Relaxed structures from a DFT study of gaseous GeBr4; name: germanium tetrabromide

They can include metastable forms and fragments. An ion may have rearranged or come apart. Learned potentials proposed many of the starting structures.

The neutral form of GeBr4 (4 Br and 1 Ge atoms, singlet), relaxed in ωB97X-D3(BJ):
5
pbc="F F F"
Ge 0 0 0
Br 1.649 -1.24 -0.93
Br 0.692 2.146 0.194
Br -0.499 -0.823 2.048
Br -1.843 -0.083 -1.311

The cation of GeBr4 (4 Br and 1 Ge atoms, charge +1, doublet), relaxed in ωB97X-D3(BJ):
5
pbc="F F F"
Ge 0.132 -0.22 0.12
Br 1.672 -1.349 -0.99
Br 0.304 2.092 -0.143
Br -0.37 -0.838 2.181
Br -1.738 0.316 -1.168

The anion of GeBr4 (4 Br and 1 Ge atoms, charge -1, doublet), relaxed in ωB97X-D3(BJ):
5
pbc="F F F"
Ge -0.019 -0.125 -0.206
Br 2.118 -1.334 -0.721
Br 0.697 2.119 0.125
Br -0.5 -0.812 2.019
Br -2.296 0.152 -1.216
